Relaxed point defects in MgSiF6 (R-3)

Each is one defect in a periodic cell, named by the atoms that it adds and removes. Nearby atoms may have rearranged, and its site needn't be the most stable one. Unless it was free, the lattice is the bulk crystal's, which may come from another functional.

One Si vacancy (F78Mg13Si12, net moment 2 μB), relaxed in r2SCAN+rVV10:
103
Lattice="-2.4196 9.7788 4.2437 9.6785 -2.794 4.2437 7.2589 6.9849 -4.2437" pbc="T T T"
Si 4.79 5.578 -2.194
Si 9.704 5.587 -2.148
Si 7.266 9.74 -2.102
F 6.169 5.387 -1.279
F 3.967 4.487 -1.195
F 11.079 5.427 -1.173
F 4.245 6.857 -1.246
F 9.211 6.897 -1.195
F 8.869 4.536 -1.135
F 6.416 8.651 -1.132
F 8.617 9.518 -1.079
F 6.761 11.012 -1.122
Mg 9.825 8.349 -0.087
Mg 2.432 4.191 0
Mg 12.099 4.203 -0.023
Mg 7.252 4.37 0.012
Mg 4.858 8.281 -0.002
Mg 7.284 12.546 0.01
F 7.567 6.191 0.706
F 5.71 6.797 0.973
F 3.284 -0.319 1.105
F 5.416 1.536 1.1
F 10.225 1.618 1.142
F 13.096 2.935 1.078
F 3.512 2.978 1.145
F 5.71 3.91 1.119
F 15.294 3.89 1.063
F 12.597 5.701 1.145
F 12.927 8.048 1.149
F 5.286 9.908 1.124
F 8.331 11.337 1.147
F 10.581 12.171 1.073
F 5.695 12.258 1.138
F 2.892 14.087 1.071
F 7.801 14.076 1.148
F 5.912 15.547 1.136
F 0.527 1.482 1.168
F 8.335 3.106 1.15
F 0.888 3.834 1.194
F 10.548 3.958 1.187
F 2.946 5.689 1.154
F 1.074 7.176 1.178
F 10.698 7.157 1.166
F 15.593 7.154 1.153
F 3.293 8.05 1.163
F 10.128 9.8 1.176
F 3.448 11.406 1.204
F 7.339 8.578 1.815
Si 4.909 2.807 2.084
Si 9.681 2.866 2.145
Si 2.45 6.963 2.139
Si 12.088 6.958 2.144
Si 4.841 11.202 2.13
Si 9.713 11.17 2.101
F 6.549 8.362 2.948
F 9.214 12.485 3.031
F 8.648 -1.587 3.07
F 6.773 -0.121 3.078
F 11.558 -0.116 3.106
F 4.093 1.681 3.06
F 8.83 1.725 3.064
F 6.269 2.606 3.062
F 11.038 2.63 3.127
F 4.38 4.05 3.093
F 9.157 4.084 3.15
F 1.602 5.879 3.117
F 11.214 5.895 3.114
F 3.83 6.76 3.102
F 13.449 6.758 3.111
F 1.947 8.243 3.121
F 11.568 8.243 3.105
F 13.688 10.009 3.134
F -0.862 10.094 3.095
F 4.02 10.112 3.124
F 1.352 10.999 3.106
F 6.241 10.97 3.068
F 11.073 10.96 3.058
F 4.393 12.487 3.124
F 11.273 14.275 3.066
F 6.729 5.597 3.234
F -1.057 6.744 3.163
F 8.858 10.14 3.154
F 13.977 12.388 3.166
F 8.365 6.701 3.334
Mg 5.006 5.572 4.192
Mg 2.438 9.79 4.227
Mg 12.085 9.751 4.242
Mg 14.504 13.946 4.241
Mg 7.273 1.393 4.252
Mg 9.622 5.586 4.295
Mg 7.311 9.899 4.318
F 7.799 2.878 5.427
F 5.399 7.117 5.352
F 10.192 7.122 5.399
F 3.504 8.577 5.37
F 8.297 8.597 5.39
F 5.713 9.468 5.352
F 10.504 9.482 5.394
F 5.895 4.32 5.454
F 8.121 5.241 5.512
Si 4.862 8.378 6.345
Si 7.26 4.139 6.423
Si 9.667 8.39 6.372
